Relaxed structures from a DFT study of an O vacancy near the interface of amorphous Al2O3 on amorphous InGaZnO4

They can include metastable forms and reference structures, such as a clean host or a free molecule. Learned potentials proposed many of the starting structures, and made any amorphous part.

A periodic cell (Al52Ga20In20O157Zn20), relaxed in r2SCAN:
269
Lattice="11 0 0 0 11 0 0 0 25.6374" pbc="T T T"
O 0.221 9.894 0.155
Ga 8.457 3.609 0.349
O 7.555 9.481 0.258
O 5.464 7.196 0.376
In 2.508 3.97 0.504
Zn 3.475 0.592 0.645
Zn 6.821 0.226 0.728
Ga 5.605 5.327 1.018
O 8.834 5.287 1.007
O 1.352 7.725 1.042
In 3.464 7.557 1.103
In 9.412 9.088 1.101
O 5.818 3.329 1.2
In 10.884 6.119 1.152
O 3.759 5.426 1.276
O 3.025 2.227 1.641
O 3.296 9.852 1.561
O 0.426 0.855 1.719
O 9.224 2.582 1.658
Zn 0.133 2.804 1.751
Zn 1.412 9.74 1.809
O 0.913 4.51 2.141
O 5.742 0.343 2.356
O 8.738 10.608 2.442
O 9.625 7.483 2.508
Ga 5.768 2.174 2.582
O 6.33 5.673 2.764
Zn 8.363 5.806 2.909
Ga 10.314 0.291 3.091
O 4.272 7.745 3.059
Ga 2.821 2.058 3.46
Zn 8.88 2.889 3.546
O 0.347 9.705 3.467
In 4.205 9.922 3.494
O 1.071 6.747 3.653
O 7.157 2.135 3.782
O 4.562 2.737 3.887
Zn 4.972 4.767 3.945
Ga 1.316 4.907 3.961
Ga 10.71 7.949 3.968
O 2.843 0.395 4.179
O 1.501 3.023 4.241
O 9.344 4.617 4.187
In 7.337 10.972 4.153
Zn 2.88 7.142 4.308
In 6.01 7.39 4.31
O 10.083 1.473 4.47
O 5.97 9.451 4.458
O 3.181 5.199 4.565
O 7.905 6.943 4.994
Zn 1.53 10.183 5.041
O 2.934 8.87 5.133
Ga 5.694 2.51 5.508
O 6.167 4.312 5.473
O 8.737 10.091 5.46
Zn 0.148 2.976 5.67
O 10.646 8.152 5.763
O 6.551 0.97 5.935
O 0.842 4.961 5.89
In 8.307 5.035 5.934
O 4.996 6.867 6.112
In 9.753 0.572 6.471
In 2.788 4.196 6.472
O 4.125 2.452 6.6
In 8.637 8.28 6.585
Zn 0.272 6.579 6.769
O 0.811 10.793 6.751
O 9.735 2.672 7.016
In 3.86 8.361 6.958
Zn 2.72 0.992 7.069
O 1.507 2.598 7.159
Zn 5.681 5.454 7.32
O 4.126 10.475 7.338
O 9.383 6.35 7.386
O 1.73 7.722 7.639
O 7.415 4.45 7.746
In 6.316 10.901 7.679
O 7.007 8.901 7.811
Ga 0.792 9.333 7.917
O 8.41 0.465 8.13
O 4.042 4.596 8.134
In 8.075 2.59 8.484
O 6.056 1.913 8.643
Ga 4.391 2.738 8.554
O 10.102 9.085 8.678
In 0.225 3.097 8.774
Zn 8.484 5.567 8.995
O 3.251 1.258 9.122
O 4.189 8.389 9.073
O 5.99 6.163 9.221
Ga 3.828 10.296 9.243
O 1.926 9.824 9.373
O 9.407 3.865 9.63
Zn 2.259 7.654 9.599
O 10.832 1.254 9.723
In 6.32 8.198 9.654
O 1.718 3.914 9.972
O 5.572 10.513 9.967
In 9.292 10.899 9.975
Zn 1.55 0.572 10.107
Ga 4.683 5.29 10.165
Ga 10.006 7.925 10.19
O 8.344 7.076 10.263
O 4.573 3.41 10.402
O 0.527 6.965 10.44
Zn 6.063 1.432 10.597
O 8.025 1.519 10.615
O 3.229 6.394 10.726
Ga 2.881 2.975 11.14
O 9.823 9.395 11.372
In 9.275 2.832 11.601
In 1.262 5.342 11.574
O 2.194 1.376 11.714
O 3.403 9.316 11.825
O 5.48 5.91 11.937
Zn 7.572 6.205 11.92
Ga 4.261 7.504 11.915
O 5.922 8.501 11.901
O 0.033 3.643 12.178
Zn 5.04 10.379 12.187
O 5.234 1.299 12.34
O 2.808 4.169 12.525
O 8.221 4.489 12.454
O 10.149 1.14 12.882
Ga 0.993 1.256 13.081
Zn 4.316 4.957 13.248
O 8.358 7.708 13.219
Ga 9.856 8.898 13.151
Ga 2.332 9.052 13.309
O 3.308 7.268 13.467
O 0.604 8.209 13.481
Ga 6.738 8.454 13.626
O 0.659 5.529 13.706
Ga 5.952 2.059 13.798
Al 0.113 3.906 13.916
O 1.595 10.715 13.897
O 7.781 2.202 13.969
O 5.889 3.934 14.11
Al 7.959 4.016 14.11
O 6.311 10.18 14.059
O 1.079 2.524 14.411
Al 0.71 6.91 14.702
O 9.63 9.879 14.682
In 9.342 0.992 14.84
O 9.611 3.786 14.893
O 5.762 7.528 15.022
O 3.213 9.175 15.093
O 7.565 5.492 15.162
O 4.152 5.614 15.302
Al 3.716 7.429 15.279
Al 5.829 5.188 15.446
O 5.375 1.413 15.484
Al 2.034 10.389 15.595
O 10.301 7.148 15.727
Al 6.253 10.862 15.668
O 2.059 6.71 15.771
O 3.146 3.334 15.921
Al 1.496 2.44 16.165
Al 2.555 5.004 16.155
Al 8.719 6.454 16.166
Al 9.97 8.904 16.159
O 7.867 0.229 16.251
O 8.252 8.226 16.322
O 2.34 0.898 16.368
O 0.661 9.555 16.377
O 10.611 1.78 16.539
Al 4.631 2.679 16.543
O 0.8 4.177 16.468
Al 6.51 8.051 16.557
Al 9.931 3.513 16.719
O 5.801 4.069 16.86
O 5.731 9.628 16.865
O 8.119 2.7 17.222
O 8.965 5.059 17.248
O 4.092 7.614 17.295
Al 7.371 4.213 17.676
O 6.78 6.726 17.66
Al 7.909 1.061 17.794
O 2.89 10.09 17.841
O 2.725 5.155 17.931
Al 4.354 9.236 17.893
O 4.316 1.891 18.049
Al 1.168 9.458 18.091
Al 2.7 0.932 18.235
O 1.608 2.43 18.167
Al 2.99 6.794 18.437
O 10.335 8.894 18.369
O 10.307 3.369 18.548
Al 1.238 4.219 18.504
Al 10.882 1.656 18.61
O 1.567 7.819 18.632
O 0.882 0.084 18.835
O 6.509 0.522 18.756
O 9.3 0.57 18.753
O 0.185 5.605 18.839
Al 9.508 4.927 19.242
Al 7.477 7.222 19.225
Al 10.858 7.276 19.197
O 9.105 6.739 19.327
O 7.742 9.098 19.343
O 7.613 4.519 19.374
Al 9.342 9.92 19.429
Al 5.143 1.477 19.569
O 4.804 9.268 19.654
O 3.517 0.668 19.975
Al 6.408 10.081 20.034
O 3.697 6.648 20.08
O 1.889 4.201 20.328
O 5.903 2.922 20.428
O 6.274 6.523 20.356
O 0.356 1.805 20.465
Al 0.689 0.061 20.693
Al 6.352 4.709 20.66
O 1.835 9.642 20.763
O 9.818 4.642 20.983
O 0.08 7.384 20.955
Al 3.552 10.157 20.972
O 10.091 10.234 21.014
O 5.94 0.48 21.068
Al 2.97 5.4 21.099
Al 5.039 7.594 21.09
Al 1.221 2.969 21.407
O 6.395 8.936 21.521
Al 6.652 1.95 21.737
O 4.351 4.541 21.781
Al 0.071 5.728 21.824
Al 1.531 8.112 21.757
O 3.627 8.53 21.907
O 1.86 6.313 22.141
O 8.263 2.416 22.258
O 7.186 4.86 22.276
O 2.587 2.332 22.421
O 0.859 0.266 22.484
Al 8.889 4.237 22.463
O 0.508 3.988 22.649
O 3.837 10.93 22.721
Al 4.018 3.247 22.903
O 5.118 6.855 22.909
Al 7.251 9.46 22.931
Al 10.43 10.151 22.878
O 5.505 2.216 23.106
O 9.753 5.933 23.065
O 8.956 9.039 23.134
Al 2.34 0.747 23.224
O 0.63 8.749 23.24
O 7.193 0.215 23.308
Al 5.359 0.322 23.606
Al 6.412 5.834 23.554
Al 4.176 8.226 23.563
Al 8.511 1.553 23.834
Al 9.24 7.396 23.82
O 5.633 9.296 24.045
O 7.474 7.201 24.147
O 9.922 0.513 24.166
O 9.325 3.565 24.203
Al 0.102 3.889 24.335
O 3.931 3.394 24.65
O 2.869 8.198 24.687
O 2.082 0.497 24.9
O 6.277 4.691 24.894
Al 1.012 8.397 24.985
Al 5.659 2.817 25.087
O 7.458 2.116 25.202
O 0.948 5.158 25.181
O 5.172 0.914 25.274
O 10.201 7.622 25.267
Al 6.539 8.258 25.263
O 0.566 2.547 25.359
Al 0.38 0.726 25.471

A periodic cell (Al52Ga20In20O157Zn20, charge +2), relaxed in HSE06:
269
Lattice="11 0 0 0 11 0 0 0 25.6374" pbc="T T T"
Al 0.368 1.067 0.005
O 10.97 10.1 0.145
O 7.481 9.566 0.236
Ga 8.463 3.579 0.416
O 5.636 7.277 0.369
Zn 3.547 0.556 0.542
In 2.606 3.932 0.523
Zn 6.67 0.242 0.589
Ga 5.68 5.392 0.928
O 1.434 7.649 0.882
O 5.862 3.368 1.135
In 3.636 7.576 1.064
In 9.267 9.115 1.119
O 8.836 5.221 1.151
O 3.827 5.438 1.227
In 10.777 6.226 1.236
Zn 1.35 9.565 1.45
O 3.261 9.799 1.46
O 3.197 2.204 1.631
O 9.279 2.565 1.713
O 0.525 1.057 1.812
Zn 0.127 2.991 1.994
O 0.996 4.692 2.05
O 5.576 0.372 2.217
Ga 5.627 2.183 2.482
O 8.79 10.59 2.548
O 9.59 7.526 2.592
O 6.312 5.724 2.771
Zn 8.326 5.803 2.986
O 4.295 7.779 3.047
Ga 10.391 0.317 3.051
O 0.429 9.718 3.34
Ga 2.796 2.046 3.411
In 4.201 9.963 3.378
Zn 8.766 2.823 3.567
O 7.04 2.058 3.706
O 1.077 6.804 3.653
O 4.525 2.763 3.881
Zn 5.009 4.761 3.915
Ga 1.383 4.97 3.912
Ga 10.741 8.039 3.948
O 1.384 3.045 4.023
O 2.881 0.416 4.178
In 7.382 10.971 4.166
O 9.264 4.532 4.251
Zn 2.897 7.171 4.252
In 6.009 7.437 4.287
O 5.979 9.496 4.335
O 10.068 1.434 4.49
O 3.204 5.203 4.543
O 7.866 6.94 5.014
Zn 1.557 10.185 4.965
O 2.957 8.879 5.101
Ga 5.704 2.478 5.45
O 6.188 4.277 5.459
O 8.705 10.092 5.547
Zn 0.131 3.01 5.615
O 10.636 8.172 5.74
O 0.89 4.958 5.828
In 8.241 5.043 5.949
O 6.636 0.999 5.955
O 5.03 6.891 6.097
In 2.821 4.163 6.426
In 9.786 0.559 6.486
O 4.163 2.422 6.572
In 8.655 8.254 6.58
Zn 0.292 6.585 6.699
O 0.823 10.758 6.695
In 3.854 8.364 6.905
Zn 2.782 0.999 7.035
O 9.777 2.635 7.033
O 1.52 2.597 7.085
O 9.408 6.335 7.345
O 4.192 10.459 7.259
Zn 5.656 5.476 7.377
O 1.733 7.731 7.606
In 6.4 10.874 7.654
O 7.429 4.466 7.771
O 7.066 8.863 7.819
Ga 0.827 9.35 7.914
O 4.029 4.566 8.041
O 8.464 0.457 8.154
In 8.105 2.583 8.48
Ga 4.447 2.755 8.542
O 6.108 1.915 8.658
O 10.159 9.093 8.7
In 0.264 3.031 8.769
Zn 8.577 5.539 8.996
O 4.198 8.375 8.99
O 3.333 1.228 9.074
Ga 3.895 10.284 9.141
O 5.953 6.156 9.284
O 2 9.821 9.33
O 10.977 1.132 9.56
O 9.441 3.804 9.621
Zn 2.291 7.646 9.575
In 6.281 8.186 9.633
O 5.679 10.427 9.799
O 1.705 3.899 9.975
In 9.398 10.918 9.98
Zn 1.685 0.557 10.134
O 8.378 7.053 10.245
Ga 10.024 7.926 10.199
O 4.562 3.448 10.366
Ga 4.733 5.308 10.353
O 0.538 6.955 10.422
Zn 6.154 1.277 10.56
O 8.108 1.479 10.612
O 3.252 6.441 10.752
Ga 2.906 3.03 11.165
O 9.781 9.393 11.368
In 1.262 5.335 11.569
O 2.208 1.437 11.727
In 9.199 2.843 11.698
Zn 7.587 6.233 11.944
O 5.897 8.498 11.905
O 3.387 9.323 11.867
O 5.477 5.934 12.039
Ga 4.236 7.497 12
O 10.99 3.653 12.164
O 5.291 1.228 12.267
Zn 4.971 10.352 12.341
O 2.894 4.274 12.494
O 8.166 4.501 12.477
O 10.154 1.135 12.87
Ga 0.982 1.314 13.084
O 8.326 7.745 13.222
Ga 9.832 8.925 13.168
Ga 2.308 9.09 13.344
Zn 4.405 4.892 13.459
O 3.282 7.322 13.549
O 0.589 8.243 13.451
Ga 5.956 2.03 13.74
O 0.643 5.54 13.652
Ga 6.696 8.441 13.654
O 7.804 2.172 13.907
Al 0.03 3.941 13.902
O 1.582 10.766 13.9
O 5.893 3.821 14.081
Al 7.774 4.037 14.135
O 6.181 10.151 14.076
O 1.069 2.602 14.386
Al 0.725 6.918 14.636
O 9.605 9.869 14.715
In 9.291 0.965 14.832
O 9.531 3.883 14.882
O 3.158 9.219 15.141
O 7.467 5.547 15.165
O 5.78 7.621 15.158
O 5.301 1.459 15.443
O 4.188 5.69 15.433
Al 3.634 7.477 15.363
O 10.322 7.145 15.645
Al 1.982 10.439 15.602
Al 6.086 10.899 15.656
O 2.005 6.685 15.779
O 3.107 3.36 15.935
Al 5.86 5.755 15.979
Al 8.773 6.399 16.031
Al 1.435 2.435 16.149
O 7.718 0.195 16.213
Al 2.528 5.006 16.191
Al 9.995 8.871 16.192
O 8.301 8.154 16.326
O 2.343 0.926 16.383
O 10.565 1.778 16.417
O 0.648 9.599 16.398
Al 4.652 2.791 16.508
O 0.747 4.142 16.516
Al 6.612 8.284 16.638
Al 9.896 3.481 16.687
O 5.792 4.169 16.914
O 5.584 9.707 16.904
O 8.082 2.669 17.136
O 8.931 5.06 17.219
O 3.913 7.652 17.348
O 6.554 6.735 17.509
Al 7.383 4.153 17.643
Al 7.791 1.057 17.733
O 4.359 1.973 18.045
O 2.615 5.134 17.958
Al 4.252 9.239 17.971
O 2.807 10.153 17.972
Al 1.078 9.516 18.131
Al 2.78 1.014 18.221
O 1.512 2.333 18.237
O 10.198 8.842 18.225
Al 2.789 6.791 18.421
Al 1.118 4.178 18.498
O 9.193 0.575 18.622
O 10.255 3.335 18.555
Al 10.807 1.598 18.744
O 1.435 7.872 18.666
O 6.483 0.541 18.841
O 0.112 5.624 18.842
O 7.512 9.045 18.933
O 0.575 10.953 19.021
Al 7.351 7.19 19.116
Al 9.45 4.945 19.226
Al 10.745 7.297 19.195
Al 9.142 9.893 19.18
O 7.598 4.528 19.318
O 8.991 6.758 19.299
Al 5.131 1.509 19.623
O 4.788 9.172 19.748
O 3.518 0.678 19.94
O 3.499 6.573 20.045
Al 6.391 10.073 20.041
O 6.133 6.491 20.207
O 1.732 4.127 20.321
O 5.966 2.904 20.463
O 0.17 1.701 20.637
Al 6.378 4.687 20.62
Al 4.809 7.459 20.915
O 1.683 9.678 20.886
O 9.566 10.23 20.898
Al 0.317 10.915 20.892
O 9.767 4.71 20.968
O 0.003 7.45 20.96
Al 3.415 10.201 20.991
Al 2.83 5.301 21.077
O 5.824 0.464 21.162
Al 1.077 2.938 21.448
O 7.01 9.16 21.417
Al 6.725 1.911 21.799
O 4.194 4.469 21.762
Al 10.99 5.781 21.782
Al 1.484 8.104 21.791
O 3.538 8.501 21.844
O 1.767 6.282 22.121
O 7.192 4.936 22.203
Al 8.294 9.963 22.211
O 8.311 2.567 22.283
O 2.44 2.274 22.442
Al 8.882 4.32 22.48
O 0.673 0.018 22.699
O 0.413 4.02 22.661
O 5.184 6.889 22.668
O 3.707 10.925 22.691
Al 3.947 3.157 22.869
O 7.451 0.362 23.098
O 5.508 2.245 23.071
O 9.749 6.004 23.081
Al 2.214 0.698 23.246
Al 5.417 0.16 23.398
Al 4.246 8.177 23.431
O 9.318 9.172 23.399
Al 6.424 5.903 23.462
O 0.867 8.461 23.508
Al 8.591 1.712 23.858
Al 9.203 7.437 23.901
Al 10.832 9.999 23.947
O 7.461 7.242 24.049
O 5.428 9.367 24.008
O 9.334 3.703 24.297
O 10.013 0.881 24.439
Al 0.085 4.127 24.353
O 3.903 3.365 24.613
O 3.158 7.579 24.603
Al 1.426 7.287 24.737
O 6.225 4.754 24.798
O 1.978 0.613 24.953
Al 5.67 2.843 24.974
O 0.906 5.569 24.986
Al 6.539 8.397 25.034
O 5.187 0.888 25.086
O 7.454 2.187 25.181
O 0.728 2.929 25.494
O 9.923 7.576 25.472

A periodic cell (Al52Ga20In20O157Zn20, charge +1, net moment 1 μB), relaxed in HSE06:
269
Lattice="11 0 0 0 11 0 0 0 25.6374" pbc="T T T"
O 7.576 9.492 0.243
O 0.247 9.924 0.202
Ga 8.329 3.76 0.275
In 2.563 3.987 0.457
Zn 3.487 0.591 0.648
O 5.646 7.27 0.567
Zn 6.841 0.228 0.664
O 8.946 5.35 1.049
In 3.566 7.589 1.015
O 1.429 7.729 1.024
Ga 5.659 5.362 1.069
In 10.949 6.152 1.14
In 9.41 9.093 1.072
O 5.778 3.285 1.222
O 3.809 5.464 1.193
O 3.026 2.257 1.613
O 9.09 2.699 1.6
Zn 0 2.896 1.612
O 3.334 9.845 1.553
O 0.378 0.958 1.708
Zn 1.456 9.689 1.799
O 0.916 4.497 2.161
O 5.788 0.314 2.327
O 9.671 7.532 2.51
O 8.805 10.571 2.492
Ga 5.814 2.13 2.588
O 6.358 5.627 2.832
Zn 8.431 5.81 2.917
O 4.299 7.737 3.034
Ga 10.37 0.302 3.085
Ga 2.841 2.05 3.42
In 4.264 9.905 3.448
Zn 8.864 2.872 3.51
O 0.414 9.727 3.466
O 1.086 6.738 3.65
O 7.179 2.06 3.81
O 4.595 2.679 3.888
Ga 1.361 4.895 3.949
Ga 10.759 7.979 3.944
Zn 5.011 4.695 3.986
O 2.881 0.363 4.082
In 7.385 10.926 4.145
O 9.292 4.574 4.243
Zn 2.9 7.136 4.236
O 1.632 3.031 4.345
In 6.007 7.366 4.288
O 6.017 9.419 4.402
O 10.123 1.469 4.476
O 3.22 5.199 4.545
O 7.884 6.926 5.001
Zn 1.612 10.193 5.025
O 2.975 8.845 5.11
Ga 5.691 2.421 5.521
O 6.176 4.218 5.513
O 8.755 10.085 5.502
Zn 0.136 2.987 5.673
O 10.63 8.124 5.731
O 6.569 0.896 5.942
O 0.867 4.945 5.865
In 8.244 5.03 5.943
O 5.048 6.859 6.114
In 2.792 4.069 6.374
In 9.78 0.558 6.478
O 4.129 2.344 6.591
In 8.654 8.245 6.566
Zn 0.284 6.564 6.724
O 0.831 10.754 6.723
In 3.862 8.32 6.926
O 9.739 2.614 7.025
Zn 2.728 0.966 7.13
O 1.492 2.567 7.183
O 4.146 10.417 7.293
Zn 5.637 5.426 7.385
O 9.394 6.326 7.359
O 1.734 7.722 7.612
In 6.372 10.836 7.673
O 7.433 4.449 7.771
O 7.066 8.834 7.815
Ga 0.83 9.335 7.93
O 3.998 4.518 8
O 8.447 0.435 8.136
In 8.091 2.567 8.488
Ga 4.419 2.739 8.558
O 6.089 1.904 8.654
O 10.144 9.073 8.661
In 0.256 3.03 8.824
Zn 8.559 5.523 9
O 4.199 8.347 9.02
O 3.332 1.194 9.127
Ga 3.888 10.246 9.184
O 5.927 6.13 9.277
O 1.983 9.793 9.362
O 10.972 1.112 9.58
O 9.435 3.791 9.62
Zn 2.275 7.619 9.581
In 6.295 8.156 9.648
O 5.696 10.402 9.788
O 1.699 3.906 10.004
In 9.379 10.909 9.96
Zn 1.671 0.523 10.182
O 8.348 7.052 10.228
Ga 10.002 7.906 10.155
O 4.537 3.447 10.371
Ga 4.717 5.305 10.37
O 0.511 6.939 10.404
Zn 6.144 1.254 10.561
O 8.101 1.474 10.59
O 3.234 6.441 10.773
Ga 2.887 3.022 11.182
O 9.771 9.376 11.318
In 1.248 5.348 11.595
In 9.206 2.826 11.696
O 2.2 1.428 11.755
O 5.901 8.488 11.938
O 3.388 9.361 11.894
O 5.464 5.934 12.031
Zn 7.565 6.243 11.964
Ga 4.236 7.524 12
O 10.969 3.694 12.171
O 5.276 1.228 12.258
O 8.159 4.494 12.413
Zn 5.004 10.339 12.414
O 2.864 4.262 12.509
O 10.171 1.15 12.85
Ga 0.997 1.293 13.129
Ga 9.811 8.902 13.105
O 8.311 7.729 13.204
Zn 4.37 4.903 13.436
Ga 2.295 9.101 13.374
O 3.287 7.335 13.54
O 0.564 8.244 13.456
Ga 5.944 2.047 13.724
O 0.631 5.562 13.681
Ga 6.698 8.413 13.747
O 7.796 2.177 13.837
Al 0.027 3.957 13.916
O 5.896 3.853 14.037
O 1.541 10.75 13.965
Al 7.793 4.035 14.075
O 6.261 10.163 14.062
O 1.047 2.609 14.392
O 9.515 9.906 14.592
Al 0.68 6.938 14.679
In 9.318 1.035 14.806
O 9.515 3.821 14.858
O 7.505 5.543 15.052
O 5.761 7.577 15.205
O 3.099 9.2 15.153
Al 3.668 7.479 15.349
O 5.33 1.426 15.401
O 4.152 5.667 15.376
O 10.23 7.192 15.63
Al 1.94 10.412 15.699
Al 6.205 10.903 15.657
Al 5.859 5.617 15.813
O 2.002 6.728 15.782
O 3.093 3.367 15.921
Al 9.846 8.932 16.041
Al 8.665 6.447 16.077
O 7.844 0.261 16.22
Al 1.423 2.499 16.16
Al 2.522 5.027 16.163
O 2.251 0.963 16.375
O 8.211 8.206 16.359
O 0.467 9.631 16.42
O 10.551 1.834 16.467
Al 4.606 2.699 16.483
O 0.733 4.226 16.457
Al 9.866 3.537 16.692
O 5.762 4.044 16.796
O 5.556 9.728 16.779
Al 6.522 8.18 16.897
O 8.093 2.751 17.224
O 8.936 5.084 17.207
O 6.66 6.354 17.346
O 3.992 7.664 17.312
Al 7.302 4.254 17.621
Al 7.919 1.106 17.761
Al 4.228 9.316 17.844
O 2.727 10.117 17.768
O 2.623 5.212 17.929
O 4.306 1.859 17.997
Al 0.979 9.536 18.134
Al 2.65 0.988 18.227
O 1.552 2.49 18.179
Al 2.782 6.881 18.37
O 10.28 3.437 18.548
Al 1.143 4.29 18.497
O 1.376 7.895 18.617
O 10.191 9.036 18.586
O 6.52 0.486 18.657
Al 10.884 1.749 18.712
O 6.772 8.462 18.687
O 9.306 0.756 18.79
O 0.845 0.145 18.918
O 0.105 5.693 18.89
Al 7.223 6.74 19.098
Al 9.454 4.982 19.215
Al 10.664 7.368 19.235
O 7.452 4.694 19.326
O 8.94 6.769 19.268
Al 5.137 1.408 19.527
O 4.638 9.353 19.62
Al 9.323 10.185 19.608
Al 6.499 9.947 19.789
O 3.443 0.713 19.962
O 3.536 6.77 19.978
O 1.85 4.277 20.33
O 5.949 2.815 20.434
O 6.008 6.383 20.351
O 0.389 1.869 20.526
Al 4.969 7.786 20.652
Al 0.771 0.128 20.774
Al 6.145 4.623 20.766
O 5.861 0.344 20.949
O 1.876 9.651 20.876
O 9.723 4.681 20.963
Al 2.948 5.494 21.036
O 10.92 7.417 20.996
Al 3.612 10.21 21.001
O 10.156 10.373 21.131
O 6.542 8.827 21.278
Al 1.27 3.033 21.431
Al 6.68 1.75 21.72
O 4.351 4.551 21.655
Al 1.368 8.142 21.746
Al 0.016 5.729 21.787
O 3.881 8.53 21.877
O 1.818 6.392 22.083
O 8.258 2.411 22.23
O 7.122 4.837 22.322
Al 8.827 4.222 22.427
O 2.613 2.408 22.471
O 0.89 0.334 22.563
O 0.482 4.039 22.625
Al 7.264 9.486 22.708
O 3.822 10.958 22.739
Al 4.094 3.279 22.86
Al 10.426 10.226 22.934
O 7.176 0.253 23.127
O 5.512 2.179 23.065
O 9.773 5.921 23.099
O 8.938 9.074 23.125
Al 2.372 0.811 23.268
O 0.586 8.786 23.268
O 5.04 6.631 23.478
Al 4.228 8.137 23.528
Al 5.362 0.283 23.581
Al 6.505 5.79 23.691
Al 8.537 1.619 23.826
Al 9.295 7.433 23.797
O 5.726 9.28 23.917
O 9.906 0.535 24.207
O 9.284 3.564 24.185
O 7.571 7.154 24.184
Al 0.066 3.946 24.306
O 4.061 3.485 24.616
O 2.906 8.287 24.661
O 2.091 0.552 24.939
Al 1.05 8.442 24.986
Al 5.683 2.742 25.109
O 6.594 4.642 25.084
O 5.165 0.876 25.247
O 7.439 2.05 25.185
O 0.982 5.146 25.194
Al 6.594 8.252 25.18
O 0.543 2.584 25.309
O 10.249 7.66 25.267
Al 0.383 0.766 25.479
